Relaxed structures from a DFT study of SiHSiH adsorbed on Ru(10-11)

They can include metastable forms and reference structures, such as a clean host or a free molecule. Learned potentials proposed many of the starting structures, and made any amorphous part.

A slab (H2Ru56Si2), relaxed in rev-vdW-DF2 with the first 28 atoms held:
60
Lattice="9.7555 0 0 -4.8777 9.4871 0 0 0 22.5" pbc="T T F"
Ru 3.493 0 6
Ru 8.371 1.355 6
Ru 3.493 2.711 6
Ru -1.385 4.066 6
Ru 3.493 5.421 6
Ru -1.385 6.777 6
Ru 3.493 8.132 6
Ru 0.866 0 6.343
Ru 5.743 1.355 6.343
Ru 0.866 2.711 6.343
Ru 5.744 4.066 6.343
Ru 0.866 5.421 6.343
Ru 5.744 6.777 6.343
Ru 0.866 8.132 6.343
Ru 7.241 0 8.058
Ru 2.363 1.355 8.058
Ru 7.241 2.711 8.058
Ru 2.363 4.066 8.058
Ru -2.515 5.421 8.058
Ru 2.363 6.777 8.058
Ru -2.515 8.132 8.058
Ru 4.614 0 8.401
Ru -0.264 1.355 8.401
Ru 4.614 2.711 8.401
Ru -0.264 4.066 8.401
Ru 4.614 5.421 8.401
Ru -0.264 6.777 8.401
Ru 4.614 8.132 8.401
Ru 6.084 1.371 10.127
Ru 1.234 2.711 10.147
Ru 6.092 4.07 10.109
Ru 1.231 5.431 10.148
Ru 6.085 6.772 10.13
Ru 1.23 8.153 10.125
Ru -3.646 9.478 10.126
Ru 8.351 0.033 10.49
Ru 3.468 1.353 10.473
Ru 8.347 2.724 10.508
Ru 3.472 4.073 10.472
Ru -1.409 5.416 10.511
Ru 3.467 6.79 10.475
Ru -1.405 8.109 10.49
Ru 4.995 0.016 12.133
Ru 5.005 2.722 12.132
Ru 5.007 5.42 12.133
Ru 4.992 8.127 12.133
Ru 0.164 1.341 12.176
Ru 0.162 4.071 12.221
Ru 0.164 6.802 12.174
Ru 2.389 2.712 12.438
Ru 2.389 5.429 12.437
Ru 2.339 8.142 12.421
Ru -2.54 9.486 12.419
Ru 7.189 1.294 12.48
Ru 7.184 4.07 12.536
Ru -2.567 6.849 12.478
Si -1.04 2.64 13.824
Si -1.038 5.498 13.822
H -0.906 2.634 15.319
H -0.909 5.503 15.317

A slab (H2Ru56Si2), relaxed in rev-vdW-DF2 with the first 28 atoms held:
60
Lattice="9.7555 0 0 -4.8777 9.4871 0 0 0 22.5" pbc="T T F"
Ru 3.493 0 6
Ru 8.371 1.355 6
Ru 3.493 2.711 6
Ru -1.385 4.066 6
Ru 3.493 5.421 6
Ru -1.385 6.777 6
Ru 3.493 8.132 6
Ru 0.866 0 6.343
Ru 5.743 1.355 6.343
Ru 0.866 2.711 6.343
Ru 5.744 4.066 6.343
Ru 0.866 5.421 6.343
Ru 5.744 6.777 6.343
Ru 0.866 8.132 6.343
Ru 7.241 0 8.058
Ru 2.363 1.355 8.058
Ru 7.241 2.711 8.058
Ru 2.363 4.066 8.058
Ru -2.515 5.421 8.058
Ru 2.363 6.777 8.058
Ru -2.515 8.132 8.058
Ru 4.614 0 8.401
Ru -0.264 1.355 8.401
Ru 4.614 2.711 8.401
Ru -0.264 4.066 8.401
Ru 4.614 5.421 8.401
Ru -0.264 6.777 8.401
Ru 4.614 8.132 8.401
Ru 6.113 1.355 10.125
Ru 1.23 2.709 10.146
Ru 6.11 6.792 10.126
Ru 1.22 0.012 10.157
Ru 6.102 4.072 10.163
Ru 1.229 5.435 10.151
Ru 1.22 8.133 10.156
Ru 8.35 0 10.491
Ru 3.497 1.358 10.471
Ru 8.361 2.708 10.469
Ru 3.469 4.07 10.5
Ru -1.398 5.434 10.469
Ru 3.494 6.781 10.473
Ru -1.405 8.145 10.489
Ru 5.005 0.004 12.144
Ru 0.089 4.073 12.12
Ru 5.005 8.142 12.14
Ru 0.109 1.345 12.157
Ru 5.027 2.703 12.173
Ru 5.027 5.438 12.174
Ru 0.105 6.798 12.157
Ru 7.226 1.359 12.42
Ru 7.244 4.073 12.43
Ru -2.533 6.784 12.42
Ru 2.334 8.15 12.423
Ru -2.541 9.475 12.429
Ru 2.358 2.627 12.531
Ru 2.356 5.515 12.533
Si 3.881 4.068 13.845
Si 1.235 4.065 14.125
H 4.091 4.072 15.332
H 1.034 4.068 15.61
